Relaxed structures from a DFT study of an interstitial O2 molecule in amorphous Ga-Zn oxide (Ga:Zn = 2:1)

They can include metastable forms and reference structures, such as a clean host or a free molecule. Learned potentials proposed many of the starting structures, and made any amorphous part.

A periodic cell (Ga48O98Zn24, net moment 2 μB), relaxed in r2SCAN:
170
Lattice="12.8389 0 0 0 12.8389 0 0 0 12.8389" pbc="T T T"
O 1.434 4.026 0.053
Zn 9.261 7.85 0.065
Zn 4.424 8.221 0.244
O 11.196 10.78 0.203
Ga 12.439 3.99 0.291
O 11.825 2.212 0.404
O 0.687 12.548 0.427
O 5.202 12.293 0.542
O 4.734 6.326 0.571
O 5.846 9.542 0.66
O 6.914 4.629 0.75
Ga 10.056 1.43 0.886
Zn 3.339 11.352 0.909
O 9.188 12.538 0.923
Zn 2.682 2.809 0.981
O 7.677 7.619 1.228
Ga 7.232 2.877 1.312
O 3.147 9.259 1.27
Ga 11.902 6.684 1.443
O 10.724 8.085 1.434
Ga 12.771 0.988 1.476
O 9.011 2.736 1.687
Ga 1.387 8.863 1.702
O 11.668 4.863 1.772
Ga 11.272 9.838 1.773
Ga 7.366 5.973 1.967
Ga 6.971 9.091 2.103
O 1.293 1.979 2.168
O 3.887 3.832 2.158
Ga 4.355 5.632 2.195
O 0.715 7.149 2.183
O 11.171 0.79 2.417
O 0.171 10.147 2.383
O 7.376 10.896 2.392
Zn 5.763 11.993 2.483
Ga 8.942 11.821 2.627
Zn 10.117 4.053 2.668
O 8.978 5.64 2.779
O 3.836 11.533 2.824
O 6.354 2.425 2.891
O 5.958 5.84 3.133
Zn 3.918 9.526 3.101
O 10.181 10.553 3.054
O 3.282 6.551 3.323
Ga 1.536 6.092 3.477
O 5.653 8.886 3.471
Ga 4.732 3.018 3.604
O 8.707 0.438 3.786
Ga 1.707 2.507 3.839
O 2.141 9.228 3.771
O 1.28 4.351 3.999
O 8.251 8.398 3.985
Ga 10.445 1.264 4.078
O 3.408 1.742 4.061
Ga 0.923 10.624 4.077
O 5.674 0.096 4.163
Ga 9.17 6.798 4.186
Ga 7.071 1.283 4.261
O 10.182 3.043 4.313
Ga 3.597 12.689 4.315
O 10.836 7.55 4.43
O 1.64 12.301 4.386
Zn 10.38 9.541 4.722
Zn 5.086 6.03 4.865
Ga 6.756 8.802 4.947
O 4.795 4.094 5.079
O 0.899 6.75 5.093
O 12.335 10.243 5.187
O 11.382 0.368 5.322
O 0.673 2.313 5.336
Zn 2.38 8.056 5.319
O 7.225 2.506 5.604
Zn 8.828 3.638 5.559
O 8.744 5.652 5.597
Ga 12.003 6.828 5.617
Zn 0.423 0.412 5.673
Ga 0.525 4.109 5.758
O 6.382 7.28 6.02
O 6.73 10.268 6.031
O 3.754 6.89 6.076
O 3.901 12.099 6.115
O 11.768 5.05 6.155
O 9.845 10.389 6.331
O 7.893 12.748 6.518
Zn 5.671 3.314 6.598
O 1.766 9.337 6.554
Zn 10.799 11.952 6.552
O 8.864 0.57 6.812
Ga 12.832 9.563 6.816
Ga 7.889 6.561 6.946
Ga 5.33 11.13 6.88
O 1.734 4.415 7.098
O 11.904 7.942 7.106
Ga 3.109 5.651 7.251
Zn 5.01 7.938 7.279
O 8.833 8.085 7.28
Zn 8.269 10.032 7.287
O 1.171 0.089 7.403
O 9.505 3.412 7.424
Ga 2.993 0.03 7.561
O 4.535 9.692 7.674
Ga 10.834 4.604 7.794
O 4.318 4.413 7.881
O 3.742 1.629 7.959
Zn 2.631 9.742 8.123
Ga 10.419 7.857 8.199
O 5.828 12.334 8.187
O 6.465 2.982 8.407
O 7.476 5.563 8.387
O 12.822 10.485 8.354
O 11.061 12.334 8.413
Zn 2.81 3.183 8.451
O 2.223 6.577 8.586
Ga 8.279 2.922 8.718
O 12.356 4.146 8.674
Zn 5.456 1.367 8.818
O 10.172 6.094 8.769
O 4.894 6.949 8.947
O 2.748 11.627 9.027
Zn 5.752 4.861 9.08
Ga 0.808 5.446 9.086
O 7.779 10.542 9.105
Ga 0.822 12.166 9.114
O 8.379 1.184 9.443
O 10.387 9.181 9.503
Ga 10.084 0.479 9.611
Ga 11.363 10.8 9.551
Zn 0.106 2.517 9.668
O 11.082 1.993 9.834
Ga 6.515 11.754 9.815
O 1.767 3.987 9.929
Ga 8.509 5.886 10.012
O 12.64 6.737 9.985
Ga 3.303 7.404 10.007
O 7.8 7.801 9.989
O 2.551 9.105 9.958
O 1.122 0.953 10.06
O 8.839 3.987 10.175
Ga 6.077 7.43 10.325
Ga 8.66 9.415 10.252
O 5.703 0.66 10.603
Ga 3.422 10.63 10.556
O 12.823 11.307 10.643
O 10.09 11.78 10.669
O 6.526 5.639 10.84
O 5.257 10.719 10.777
Ga 10.186 3.041 11.043
Ga 11.341 6.065 11.106
O 4.68 8.071 11.221
Zn 7.652 1.088 11.39
O 2.387 6.496 11.355
O 11.472 4.241 11.531
Ga 2.516 4.665 11.523
O 9.604 6.509 11.477
O 4.239 4.07 11.609
Zn 0.816 7.664 11.57
O 7.536 11.858 11.596
Zn 1.858 0.452 11.755
O 9.4 1.712 12.002
O 2.637 11.436 11.979
O 8.828 9.585 12.076
Ga 4.995 1.031 12.307
Ga 5.573 5.051 12.328
Ga 9.468 11.345 12.336
Ga 0.15 10.952 12.431
Ga 6.137 10.967 12.44
O 3.277 1.45 12.625
O 12.419 6.456 12.56
O 6.503 1.987 12.756
O 0.7 9.186 12.769

A periodic cell (Ga48O98Zn24, net moment 2 μB), relaxed in HSE06:
170
Lattice="12.8389 0 0 0 12.8389 0 0 0 12.8389" pbc="T T T"
O 1.423 4.021 0.047
Zn 9.258 7.855 0.073
Zn 4.438 8.222 0.247
O 11.199 10.767 0.206
Ga 12.433 3.989 0.298
O 11.818 2.217 0.413
O 0.666 12.549 0.41
O 5.203 12.287 0.541
O 4.727 6.323 0.577
O 5.856 9.543 0.664
O 6.903 4.633 0.752
Ga 10.052 1.432 0.889
Zn 3.349 11.347 0.907
O 9.203 12.532 0.92
Zn 2.681 2.804 0.97
O 7.677 7.622 1.24
Ga 7.228 2.884 1.304
O 3.146 9.261 1.272
Ga 11.91 6.686 1.444
O 10.735 8.084 1.435
Ga 12.767 0.988 1.466
O 9.005 2.739 1.678
Ga 1.388 8.864 1.699
O 11.666 4.87 1.77
Ga 11.28 9.836 1.775
Ga 7.358 5.975 1.969
Ga 6.972 9.093 2.115
O 1.294 1.967 2.161
O 3.884 3.827 2.159
Ga 4.351 5.623 2.194
O 0.72 7.152 2.179
O 11.173 0.795 2.413
O 0.177 10.138 2.389
O 7.384 10.897 2.388
Zn 5.768 11.99 2.49
Ga 8.948 11.819 2.623
Zn 10.107 4.056 2.664
O 8.963 5.641 2.788
O 3.841 11.54 2.831
O 6.354 2.435 2.882
O 10.183 10.551 3.048
O 5.949 5.85 3.126
Zn 3.914 9.538 3.1
O 3.275 6.529 3.323
Ga 1.53 6.087 3.471
O 5.652 8.906 3.477
Ga 4.73 3.011 3.597
O 8.712 0.44 3.773
Ga 1.704 2.51 3.825
O 2.147 9.226 3.783
O 1.267 4.348 3.984
O 8.232 8.39 3.979
Ga 10.453 1.258 4.076
O 3.401 1.744 4.054
Ga 0.93 10.616 4.079
O 5.677 0.122 4.152
Ga 7.08 1.297 4.241
Ga 9.161 6.805 4.187
O 10.184 3.034 4.303
Ga 3.598 12.695 4.316
O 10.823 7.55 4.446
O 1.648 12.287 4.393
Zn 10.403 9.557 4.728
Zn 5.079 6.022 4.862
Ga 6.751 8.807 4.95
O 4.811 4.083 5.069
O 0.884 6.741 5.079
O 12.353 10.23 5.191
O 11.383 0.358 5.319
O 0.667 2.317 5.313
Zn 2.364 8.04 5.324
O 7.24 2.512 5.584
Zn 8.847 3.643 5.563
O 8.739 5.662 5.598
Ga 11.996 6.824 5.617
Zn 0.43 0.42 5.668
Ga 0.529 4.107 5.747
O 6.382 7.286 6.019
O 6.734 10.272 6.032
O 3.748 6.877 6.079
O 3.914 12.117 6.118
O 11.777 5.048 6.157
O 9.853 10.398 6.336
O 7.899 12.773 6.511
Zn 5.689 3.307 6.587
O 1.754 9.295 6.582
Zn 10.812 11.957 6.573
O 8.839 0.599 6.814
Ga 12.831 9.55 6.822
Ga 7.888 6.569 6.944
Ga 5.337 11.136 6.879
O 1.759 4.39 7.065
O 11.893 7.94 7.102
Ga 3.107 5.641 7.252
Zn 5.001 7.927 7.276
O 8.829 8.087 7.291
Zn 8.273 10.031 7.286
O 1.181 0.094 7.4
O 9.511 3.429 7.435
Ga 2.997 0.033 7.565
O 4.538 9.691 7.64
Ga 10.847 4.612 7.798
O 4.326 4.415 7.877
O 3.745 1.618 7.991
Zn 2.651 9.752 8.114
Ga 10.415 7.862 8.199
O 5.835 12.323 8.196
O 12.793 10.517 8.327
O 6.479 2.978 8.399
Zn 2.816 3.189 8.433
O 7.476 5.582 8.39
O 11.045 12.352 8.43
O 2.22 6.556 8.588
Ga 8.288 2.931 8.725
O 12.37 4.159 8.67
Zn 5.468 1.359 8.827
O 10.172 6.1 8.76
O 4.885 6.953 8.947
O 2.744 11.622 9.021
Zn 5.763 4.854 9.071
Ga 0.808 5.45 9.117
O 7.777 10.533 9.114
Ga 0.82 12.163 9.104
O 8.391 1.204 9.456
O 10.381 9.193 9.494
Ga 11.352 10.813 9.548
Ga 10.089 0.497 9.634
Zn 0.102 2.516 9.671
O 11.078 2.013 9.849
Ga 6.509 11.738 9.822
O 1.767 3.982 9.929
O 2.567 9.102 9.948
Ga 8.518 5.896 10.004
O 12.631 6.734 9.997
Ga 3.303 7.401 10.006
O 7.791 7.796 10.007
O 1.103 0.938 10.058
O 8.839 4.001 10.178
Ga 6.07 7.412 10.323
Ga 8.658 9.405 10.252
O 5.708 0.649 10.611
Ga 3.415 10.63 10.555
O 12.826 11.281 10.63
O 10.101 11.797 10.684
O 6.508 5.629 10.839
O 5.248 10.717 10.784
Ga 10.175 3.053 11.053
Ga 11.339 6.067 11.122
O 4.681 8.056 11.222
O 2.378 6.487 11.338
Zn 7.653 1.075 11.398
O 11.456 4.25 11.549
Ga 2.508 4.66 11.524
O 9.606 6.519 11.47
O 4.224 4.069 11.642
Zn 0.814 7.662 11.576
O 7.532 11.844 11.597
Zn 1.859 0.443 11.749
O 9.399 1.72 12.008
O 2.639 11.433 11.977
O 8.842 9.585 12.067
Ga 4.998 1.023 12.308
Ga 5.563 5.056 12.331
Ga 9.478 11.338 12.337
Ga 0.141 10.949 12.421
Ga 6.133 10.966 12.441
O 3.282 1.442 12.617
O 12.418 6.461 12.565
O 6.502 1.976 12.763
O 0.705 9.191 12.771

A periodic cell (Ga48O98Zn24, charge -1, net moment 1 μB), relaxed in r2SCAN:
170
Lattice="12.8389 0 0 0 12.8389 0 0 0 12.8389" pbc="T T T"
O 1.463 4.015 0.075
Zn 9.264 7.839 0.073
O 11.207 10.759 0.215
Ga 12.463 3.986 0.31
Zn 4.458 8.189 0.272
O 11.853 2.211 0.412
O 0.694 12.548 0.446
O 4.737 6.285 0.585
O 5.211 12.277 0.562
O 5.873 9.515 0.681
O 6.911 4.578 0.804
Ga 10.07 1.43 0.903
Zn 3.344 11.352 0.922
O 9.212 12.528 0.915
Zn 2.704 2.787 1.016
O 7.68 7.59 1.224
O 3.162 9.241 1.267
Ga 7.223 2.818 1.415
O 10.737 8.072 1.443
Ga 12.784 0.991 1.499
Ga 11.918 6.673 1.464
O 9.035 2.759 1.668
Ga 1.404 8.847 1.705
O 11.69 4.853 1.793
Ga 11.281 9.826 1.79
Ga 7.39 5.946 1.985
Ga 6.999 9.066 2.139
O 1.313 1.97 2.199
O 3.944 3.775 2.177
Ga 4.388 5.576 2.212
O 0.734 7.138 2.202
O 11.182 0.803 2.425
O 0.192 10.142 2.372
O 7.379 10.89 2.394
Zn 5.774 12.012 2.51
Ga 8.945 11.82 2.619
Zn 10.13 4.04 2.696
O 9.013 5.646 2.79
O 3.828 11.528 2.827
O 6.38 2.301 2.974
Zn 3.93 9.529 3.097
O 10.175 10.539 3.06
O 5.984 5.823 3.155
O 3.309 6.509 3.33
Ga 1.56 6.078 3.498
O 5.643 8.868 3.478
Ga 4.791 2.964 3.649
O 8.716 0.466 3.703
O 2.161 9.209 3.772
Ga 1.727 2.487 3.879
O 8.203 8.378 3.943
O 1.287 4.336 4.018
Ga 10.433 1.244 4.104
O 3.42 1.722 4.105
Ga 0.953 10.614 4.067
O 5.64 0.032 4.224
Ga 9.183 6.819 4.193
O 10.202 3.033 4.338
Ga 3.613 12.669 4.348
O 1.65 12.287 4.407
Ga 7.109 1.12 4.547
O 10.831 7.592 4.456
Zn 10.452 9.637 4.777
Zn 5.053 6.024 4.863
Ga 6.736 8.77 4.958
O 4.722 4.103 5.087
O 0.908 6.75 5.101
O 12.38 10.162 5.141
O 11.382 0.26 5.275
O 0.658 2.295 5.355
Zn 2.362 8.075 5.354
O 7.152 2.637 5.593
Zn 8.825 3.621 5.569
O 8.767 5.668 5.604
Ga 12.011 6.853 5.621
Zn 0.39 0.373 5.694
Ga 0.52 4.096 5.77
O 6.365 7.254 6.028
O 6.721 10.232 6.04
O 3.74 6.902 6.095
O 11.781 5.069 6.16
O 3.89 12.077 6.156
O 7.806 12.831 6.163
O 9.966 10.39 6.459
O 8.904 0.632 6.553
Zn 5.645 3.363 6.623
O 1.751 9.361 6.577
Zn 10.495 12.185 6.671
Ga 12.806 9.609 6.824
Ga 7.89 6.561 6.947
Ga 5.349 11.132 6.897
O 1.742 4.401 7.105
O 11.912 7.957 7.116
Ga 3.111 5.645 7.257
Zn 5.012 7.939 7.298
O 8.804 8.112 7.261
Zn 8.281 10.105 7.258
O 1.178 0.1 7.415
O 9.518 3.438 7.432
Ga 2.997 0.023 7.596
O 4.537 9.693 7.695
Ga 10.839 4.635 7.796
O 4.325 4.416 7.903
O 3.748 1.623 7.994
Zn 2.625 9.753 8.141
Ga 10.396 7.898 8.164
O 5.814 12.328 8.218
O 6.478 2.989 8.446
O 7.473 5.579 8.398
O 0.005 10.469 8.393
Zn 2.812 3.177 8.464
O 11.166 12.393 8.477
O 2.234 6.571 8.6
Ga 8.3 2.896 8.709
O 12.357 4.171 8.686
Zn 5.483 1.364 8.824
O 10.169 6.13 8.752
O 4.907 6.942 8.966
Zn 5.77 4.841 9.114
Ga 0.817 5.454 9.105
O 7.773 10.541 9.108
O 2.732 11.629 9.058
Ga 0.783 12.192 9.117
O 8.402 1.178 9.459
O 10.388 9.186 9.505
Ga 10.111 0.494 9.649
Ga 11.373 10.799 9.56
Zn 0.111 2.538 9.692
Ga 6.52 11.753 9.836
O 11.094 2.021 9.855
O 1.77 3.985 9.946
Ga 8.536 5.889 10.002
O 12.656 6.741 10.01
Ga 3.324 7.399 10.023
O 7.814 7.796 10.006
O 2.564 9.095 9.977
O 1.122 0.966 10.077
O 8.856 3.99 10.169
Ga 8.662 9.419 10.25
Ga 6.094 7.409 10.347
O 5.725 0.669 10.625
Ga 3.42 10.632 10.572
O 12.82 11.319 10.67
O 10.081 11.764 10.668
O 5.255 10.723 10.804
O 6.548 5.626 10.87
Ga 10.188 3.056 11.064
Ga 11.362 6.069 11.133
O 4.701 8.058 11.244
Zn 7.666 1.085 11.415
O 2.405 6.483 11.365
Ga 2.54 4.652 11.54
O 9.622 6.501 11.485
O 4.266 4.058 11.596
O 11.486 4.245 11.554
Zn 0.839 7.661 11.577
O 7.54 11.844 11.615
Zn 1.862 0.449 11.766
O 9.429 1.696 12.004
O 2.631 11.429 11.998
O 8.841 9.572 12.077
Ga 5.016 1.022 12.332
Ga 9.482 11.33 12.342
Ga 5.603 5.013 12.355
Ga 0.164 10.947 12.45
Ga 6.147 10.948 12.466
O 3.291 1.44 12.637
O 12.446 6.45 12.583
O 6.524 1.963 12.806
O 0.715 9.176 12.773

A periodic cell (Ga48O98Zn24, charge -1, net moment 1 μB), relaxed in HSE06:
170
Lattice="12.8389 0 0 0 12.8389 0 0 0 12.8389" pbc="T T T"
O 1.45 4.011 0.069
Zn 9.263 7.843 0.08
O 11.211 10.749 0.219
Ga 12.455 3.982 0.317
Zn 4.469 8.192 0.272
O 11.846 2.214 0.419
O 0.677 12.547 0.434
O 4.735 6.286 0.592
O 5.212 12.274 0.561
O 5.881 9.518 0.681
O 6.9 4.583 0.806
Ga 10.066 1.432 0.904
Zn 3.354 11.347 0.921
O 9.225 12.522 0.911
Zn 2.702 2.784 1.006
O 7.683 7.595 1.238
O 3.161 9.242 1.271
Ga 7.219 2.825 1.406
O 10.75 8.071 1.443
Ga 12.78 0.99 1.491
Ga 11.928 6.676 1.464
O 9.028 2.76 1.66
Ga 1.406 8.848 1.703
O 11.687 4.861 1.789
Ga 11.289 9.823 1.793
Ga 7.382 5.95 1.987
Ga 6.998 9.071 2.146
O 1.309 1.961 2.194
O 3.939 3.774 2.176
Ga 4.385 5.57 2.211
O 0.741 7.138 2.198
O 11.182 0.805 2.419
O 0.196 10.132 2.381
O 7.386 10.891 2.39
Zn 5.778 12.008 2.515
Ga 8.951 11.819 2.614
Zn 10.119 4.045 2.689
O 8.996 5.647 2.799
O 3.834 11.533 2.833
O 6.378 2.314 2.963
O 5.974 5.833 3.148
Zn 3.927 9.54 3.097
O 10.178 10.538 3.054
O 3.304 6.488 3.331
Ga 1.556 6.073 3.494
O 5.647 8.888 3.482
Ga 4.787 2.96 3.64
O 8.72 0.466 3.694
O 2.167 9.209 3.784
Ga 1.724 2.49 3.867
O 8.194 8.374 3.948
O 1.277 4.335 4.007
Ga 10.439 1.242 4.099
O 3.413 1.725 4.095
Ga 0.959 10.607 4.071
O 5.638 0.061 4.211
Ga 9.176 6.822 4.196
O 10.202 3.028 4.326
Ga 3.614 12.675 4.348
O 1.658 12.275 4.413
Ga 7.113 1.135 4.525
O 10.823 7.586 4.467
Zn 10.463 9.646 4.779
Zn 5.041 6.018 4.859
Ga 6.734 8.775 4.96
O 4.736 4.093 5.077
O 0.895 6.743 5.088
O 12.392 10.16 5.149
O 11.383 0.27 5.277
O 0.662 2.3 5.342
Zn 2.347 8.062 5.361
O 7.166 2.643 5.572
Zn 8.842 3.623 5.574
O 8.764 5.677 5.607
Ga 12.006 6.849 5.622
Zn 0.396 0.381 5.691
Ga 0.529 4.096 5.764
O 6.365 7.26 6.027
O 6.719 10.232 6.043
O 7.803 0.009 6.146
O 3.735 6.892 6.1
O 11.793 5.067 6.165
O 3.905 12.097 6.158
O 8.88 0.628 6.544
O 9.958 10.4 6.452
Zn 5.661 3.358 6.61
O 1.737 9.325 6.601
Zn 10.494 12.193 6.672
Ga 12.804 9.602 6.83
Ga 7.889 6.57 6.945
Ga 5.353 11.137 6.898
O 1.766 4.384 7.081
O 11.9 7.958 7.111
Ga 3.112 5.639 7.263
Zn 5.006 7.933 7.295
O 8.799 8.113 7.277
Zn 8.28 10.104 7.259
O 1.186 0.101 7.415
O 9.525 3.451 7.442
Ga 3 0.027 7.598
O 4.535 9.694 7.664
Ga 10.852 4.64 7.8
O 4.335 4.418 7.899
O 3.752 1.613 8.024
Zn 2.64 9.76 8.136
Ga 10.393 7.903 8.165
O 5.825 12.316 8.227
O 6.491 2.984 8.435
Zn 2.821 3.184 8.448
O 7.475 5.598 8.401
O 12.823 10.494 8.376
O 11.144 12.403 8.483
O 2.232 6.553 8.606
Ga 8.31 2.903 8.713
O 12.371 4.179 8.683
O 10.171 6.135 8.742
Zn 5.496 1.355 8.831
O 4.899 6.948 8.965
Zn 5.786 4.831 9.104
Ga 0.819 5.455 9.133
O 7.77 10.529 9.119
O 2.731 11.626 9.053
Ga 0.786 12.186 9.112
O 8.414 1.196 9.471
O 10.383 9.197 9.497
Ga 11.363 10.812 9.555
Ga 10.114 0.507 9.664
Zn 0.108 2.534 9.694
Ga 6.516 11.736 9.843
O 11.091 2.034 9.867
O 1.773 3.981 9.947
Ga 8.548 5.898 9.992
O 12.648 6.734 10.022
Ga 3.325 7.398 10.024
O 7.807 7.787 10.027
O 2.58 9.094 9.971
O 1.108 0.952 10.076
O 8.858 4.002 10.168
Ga 6.089 7.389 10.343
Ga 8.661 9.408 10.25
O 5.729 0.658 10.633
Ga 3.414 10.634 10.571
O 12.82 11.301 10.66
O 10.091 11.78 10.68
O 5.245 10.722 10.81
O 6.526 5.612 10.867
Ga 10.179 3.064 11.07
Ga 11.361 6.069 11.148
O 4.704 8.044 11.243
Zn 7.668 1.074 11.423
O 2.399 6.476 11.352
Ga 2.532 4.649 11.542
O 9.626 6.509 11.477
O 4.247 4.053 11.637
O 11.471 4.251 11.572
Zn 0.838 7.66 11.583
O 7.536 11.831 11.614
Zn 1.863 0.441 11.763
O 9.428 1.705 12.009
O 2.632 11.426 11.997
O 8.856 9.572 12.07
Ga 5.018 1.016 12.333
Ga 9.493 11.323 12.342
Ga 5.591 5.017 12.359
Ga 0.156 10.945 12.442
Ga 6.143 10.949 12.466
O 3.296 1.43 12.634
O 12.447 6.454 12.587
O 6.523 1.954 12.812
O 0.72 9.182 12.776

A periodic cell (Ga48O98Zn24, charge -2), relaxed in r2SCAN:
170
Lattice="12.8389 0 0 0 12.8389 0 0 0 12.8389" pbc="T T T"
O 1.309 3.92 0.117
O 3.897 4.502 0.081
Zn 9.32 7.792 0.071
O 11.31 10.82 0.2
Ga 12.343 3.917 0.311
Zn 4.563 8.158 0.257
O 11.829 2.128 0.452
O 5.293 12.415 0.474
O 0.755 12.571 0.46
O 5.911 9.586 0.612
O 7.05 4.513 0.704
O 5.362 6.451 0.735
Ga 10.096 1.358 0.894
Zn 3.309 12.066 0.856
O 9.25 12.482 0.927
Zn 2.728 2.804 0.986
O 3.202 9.027 1.249
Ga 7.269 2.799 1.321
O 7.821 7.659 1.334
Ga 11.951 6.656 1.361
O 10.817 8.083 1.385
Ga 1.443 8.787 1.509
Ga 12.824 0.971 1.57
O 9.036 2.604 1.745
O 11.569 4.869 1.719
Ga 11.383 9.821 1.74
Ga 4.282 5.403 1.919
Ga 7.165 5.995 1.866
Ga 7.007 9.138 2.039
O 0.764 7.111 2.087
O 1.36 1.925 2.245
O 0.302 10.04 2.354
O 7.427 10.912 2.406
Zn 5.804 12.05 2.392
O 11.218 0.704 2.467
O 3.625 3.679 2.511
Zn 10.006 4.072 2.64
Ga 9.025 11.773 2.641
O 3.836 11.624 2.707
O 8.808 5.588 2.758
O 6.38 2.3 2.894
Zn 3.975 9.59 2.937
O 10.268 10.499 3.023
O 5.863 5.45 3.072
O 3.343 6.426 3.146
Ga 1.586 6.121 3.437
O 5.71 8.861 3.409
Ga 4.834 2.959 3.697
O 8.793 0.353 3.846
Ga 1.919 2.628 3.824
O 2.354 9.285 3.913
O 1.236 4.404 4.003
Ga 10.484 1.277 4.086
O 8.364 8.39 4.098
Ga 1.01 10.544 4.071
O 3.51 1.666 4.194
Ga 9.143 6.704 4.152
O 5.751 12.798 4.174
Ga 7.129 1.155 4.285
O 10.221 3.058 4.283
Ga 3.61 12.635 4.309
O 10.838 7.433 4.366
O 1.664 12.254 4.375
Zn 4.939 5.955 4.679
Zn 10.275 9.394 4.661
Ga 6.781 8.769 4.914
O 0.904 6.864 4.985
O 4.819 4.022 5.178
O 12.391 10.213 5.165
O 11.427 0.494 5.411
O 0.886 2.344 5.36
Zn 2.456 8.041 5.369
Zn 0.504 0.453 5.627
O 7.315 2.37 5.613
Zn 8.857 3.587 5.555
O 8.752 5.587 5.604
Ga 12.033 6.806 5.574
Ga 0.55 4.107 5.76
O 6.409 7.247 5.975
O 6.788 10.246 5.986
O 3.78 6.779 6.056
O 3.927 12.048 6.11
O 11.781 5.036 6.152
O 9.826 10.378 6.221
Zn 10.774 11.927 6.408
Zn 5.72 3.237 6.607
O 1.78 9.198 6.678
Ga 0.024 9.541 6.8
Ga 5.377 11.079 6.825
Ga 7.893 6.529 6.931
O 11.903 7.931 7.057
O 1.569 4.705 7.152
O 8.879 8.041 7.243
Ga 3.185 5.568 7.311
Zn 5.052 7.841 7.259
Zn 8.305 9.997 7.259
O 1.234 0.071 7.379
O 9.598 3.355 7.4
Ga 3.059 0.043 7.545
O 4.596 9.622 7.615
Ga 10.897 4.574 7.796
O 3.85 1.58 8.024
O 4.313 4.31 7.964
O 5.978 12.259 8.095
Ga 10.447 7.807 8.181
Zn 2.726 9.703 8.156
O 6.568 2.913 8.295
O 0.035 10.491 8.336
O 10.971 12.251 8.303
O 7.529 5.53 8.399
Zn 5.633 1.277 8.734
Ga 8.35 2.886 8.672
O 12.383 4.078 8.734
O 2.401 6.564 8.679
O 10.245 6.053 8.786
Ga 0.94 5.366 8.98
O 5.03 6.913 8.967
O 2.817 11.604 9.02
Zn 3.259 3.037 9.126
Zn 5.829 4.807 9.075
O 7.876 10.521 9.086
Ga 0.925 12.14 9.078
O 8.425 1.15 9.39
Ga 10.094 0.413 9.541
O 10.482 9.158 9.461
Ga 11.411 10.804 9.491
Zn 0.13 2.472 9.614
Ga 6.581 11.691 9.769
O 11.134 1.881 9.86
O 12.743 6.655 9.903
O 7.91 7.833 9.895
O 1.247 0.996 9.993
O 2.609 9.089 10.003
O 8.892 3.944 10.135
O 1.885 4.074 10.088
Ga 8.536 5.863 10.059
Ga 3.416 7.392 10.054
Ga 8.772 9.412 10.243
Ga 6.203 7.461 10.332
O 5.853 0.55 10.525
Ga 3.442 10.629 10.604
O 0.019 11.403 10.604
O 10.147 11.739 10.645
O 5.378 3.826 10.783
O 5.279 10.717 10.754
O 4.339 2.788 10.865
Ga 10.199 2.967 11.01
O 6.771 5.814 10.999
Ga 11.414 6.003 11.019
O 4.78 8.069 11.219
Zn 7.705 1 11.396
Zn 0.839 7.675 11.425
O 11.452 4.186 11.529
O 9.698 6.5 11.451
O 2.488 6.59 11.491
O 7.628 11.778 11.59
Zn 1.804 0.505 11.723
Ga 2.419 4.785 11.768
O 9.421 1.673 12.015
O 2.591 11.453 11.977
Ga 4.99 1.259 12.065
O 8.975 9.532 12.061
Ga 5.697 4.967 12.305
Ga 9.545 11.304 12.327
Ga 0.26 10.983 12.384
Ga 6.131 11.042 12.417
O 12.478 6.441 12.476
O 0.721 9.186 12.642
O 6.556 1.949 12.73
O 3.28 1.217 12.829
